Relaxed structures: CuPd(110) on SrF2(110) (fluorite structure)

The metal film is strained to fit the substrate, and the learned potential PET-MAD placed it. DFT then relaxed the substrate's upper half and the film's two nearest planes, with the rest of the film rigid.

The interface (24 Cu, 30 F, 24 Pd and 15 Sr atoms), relaxed in r2SCAN+rVV10:
93
Lattice="4.0753 5.7633 0 -8.1506 5.7633 0 0 0 28.3046" pbc="T T F"
F -6.113 4.409 5.5
F -2.037 4.409 5.5
F 2.038 4.409 5.5
F -6.112 7.124 5.502
F -2.037 7.124 5.502
F 2.039 7.124 5.502
Sr -0.001 0.003 5.627
Sr -4.076 5.767 5.627
Sr -0.001 5.767 5.627
F -0.001 1.444 7.546
Sr -2.04 2.885 7.473
Sr 2.035 2.885 7.473
F -4.076 4.322 7.543
F -0.001 4.322 7.543
F -4.076 7.207 7.546
F -0.001 7.207 7.546
Sr -2.04 8.648 7.473
F -4.076 10.085 7.543
Sr 0 0 9.581
F -2.038 1.441 9.581
F -6.113 4.322 9.581
F -2.038 4.322 9.581
F 2.038 4.322 9.581
Sr -4.075 5.763 9.581
Sr 0 5.763 9.581
F -6.113 7.204 9.581
F -2.038 7.204 9.581
F 0.026 1.442 11.63
F -4.031 4.316 11.627
F -0.026 4.317 11.624
F -4.121 7.205 11.626
F 0.019 7.211 11.592
F -4.088 10.078 11.592
Sr -2.032 2.873 11.682
Sr 2.035 2.887 11.681
Sr -2.038 8.643 11.66
F -6.126 4.418 13.579
F 2.05 4.366 13.628
Sr 4.056 5.749 13.556
Sr -4.074 5.759 13.566
Sr 0.021 5.774 13.551
F -2.026 7.094 13.559
F 2.024 7.165 13.65
F -2.019 4.325 13.878
F -6.117 7.185 13.886
Cu -2.026 4.253 16.087
Cu -6.054 7.179 16.117
Pd 1.426 7.596 16.309
Pd -5.386 9.59 16.323
Pd 0.041 2.84 16.382
Pd -6.707 4.755 16.387
Pd -1.334 6.662 16.409
Cu -3.35 8.128 16.358
Cu -0.612 9.056 16.357
Cu -0.611 0.436 16.521
Cu 0.73 5.228 16.51
Pd -4.031 5.717 16.527
Cu -1.284 2.317 18.494
Cu 1.39 3.338 18.492
Pd -3.3 3.772 18.454
Pd -0.688 4.739 18.495
Pd -7.351 6.684 18.502
Cu 0.069 7.145 18.479
Pd -4.74 7.652 18.459
Pd -1.978 8.59 18.516
Cu -4.018 10.04 18.477
Cu -5.367 5.203 18.572
Pd 2.096 5.706 18.585
Cu -2.679 6.217 18.576
Pd 0.058 2.827 20.664
Cu -1.98 4.268 20.664
Cu 0.737 5.228 20.664
Pd -4.018 5.708 20.664
Cu 3.454 6.189 20.664
Pd -1.301 6.669 20.664
Cu -6.055 7.149 20.664
Pd 1.416 7.629 20.664
Cu -3.338 8.11 20.664
Cu -0.621 9.07 20.664
Pd -5.376 9.551 20.664
Pd -2.659 10.511 20.664
Cu -1.301 2.346 22.761
Cu 1.416 3.307 22.761
Pd -3.338 3.787 22.761
Pd -0.621 4.748 22.761
Cu -5.376 5.228 22.761
Pd 2.095 5.708 22.761
Cu -2.659 6.189 22.761
Pd -7.414 6.669 22.761
Cu 0.058 7.149 22.761
Pd -4.697 7.629 22.761
Pd -1.98 8.59 22.761
Cu -4.018 10.031 22.761

The substrate's slab alone (30 F and 15 Sr atoms), relaxed in r2SCAN+rVV10:
45
Lattice="4.0753 5.7633 0 -8.1506 5.7633 0 0 0 28.3046" pbc="T T F"
F -6.113 4.409 5.5
F -2.037 4.409 5.5
F 2.038 4.409 5.5
F -6.112 7.124 5.502
F -2.037 7.124 5.502
F 2.039 7.124 5.502
Sr -0.001 0.003 5.627
Sr -4.076 5.767 5.627
Sr -0.001 5.767 5.627
F -0.001 1.444 7.546
Sr -2.04 2.885 7.473
Sr 2.035 2.885 7.473
F -4.076 4.322 7.543
F -0.001 4.322 7.543
F -4.076 7.207 7.546
F -0.001 7.207 7.546
Sr -2.04 8.648 7.473
F -4.076 10.085 7.543
Sr 0 0 9.581
F -2.038 1.441 9.581
F -6.113 4.322 9.581
F -2.038 4.322 9.581
F 2.038 4.322 9.581
Sr -4.075 5.763 9.581
Sr 0 5.763 9.581
F -6.113 7.204 9.581
F -2.038 7.204 9.581
F 0.001 1.443 11.617
F -4.075 4.322 11.615
F 0 4.322 11.615
F -4.074 7.207 11.617
F 0.001 7.207 11.617
F -4.075 10.085 11.615
Sr -2.038 2.882 11.688
Sr 2.038 2.882 11.688
Sr -2.038 8.646 11.688
Sr -4.077 5.761 13.537
Sr -0.002 5.761 13.537
Sr 4.073 5.761 13.537
F -6.113 4.403 13.659
F -2.037 4.403 13.659
F 2.038 4.403 13.659
F -6.112 7.117 13.654
F -2.036 7.117 13.654
F 2.039 7.117 13.654

The strained film alone (24 Cu and 24 Pd atoms), relaxed in r2SCAN+rVV10:
48
Lattice="4.0753 5.7633 0 -8.1506 5.7633 0 0 0 28.3046" pbc="T T F"
Pd -0.648 2.254 15.68
Pd 2.069 3.215 15.68
Cu -2.685 3.696 15.68
Cu 0.032 4.656 15.68
Pd -4.723 5.136 15.68
Cu 2.748 5.617 15.68
Pd -2.006 6.096 15.68
Cu -6.761 6.577 15.68
Pd 0.711 7.057 15.68
Cu -4.044 7.538 15.68
Cu -1.327 8.498 15.68
Pd -3.365 9.939 15.68
Pd 0.032 0.331 17.833
Cu -2.006 1.772 17.822
Cu 0.711 2.733 17.822
Pd -4.044 3.213 17.833
Pd -1.327 4.173 17.833
Cu -6.081 4.654 17.822
Pd 1.39 5.134 17.833
Cu -3.364 5.614 17.822
Cu -0.648 6.575 17.822
Pd -5.402 7.055 17.833
Pd -2.685 8.015 17.833
Cu -4.723 9.457 17.822
Pd -0.647 2.252 19.988
Pd 2.07 3.213 19.988
Cu -2.684 3.693 19.988
Cu 0.032 4.654 19.988
Pd -4.722 5.134 19.988
Cu 2.749 5.614 19.988
Pd -2.005 6.095 19.988
Cu -6.76 6.575 19.988
Pd 0.712 7.055 19.988
Cu -4.043 7.536 19.988
Cu -1.326 8.496 19.988
Pd -3.364 9.937 19.988
Pd 0.032 0.331 22.085
Cu -2.005 1.772 22.085
Cu 0.712 2.733 22.085
Pd -4.043 3.213 22.085
Pd -1.326 4.174 22.085
Cu -6.081 4.654 22.085
Pd 1.391 5.134 22.085
Cu -3.364 5.614 22.085
Cu -0.647 6.575 22.085
Pd -5.401 7.055 22.085
Pd -2.685 8.016 22.085
Cu -4.722 9.457 22.085
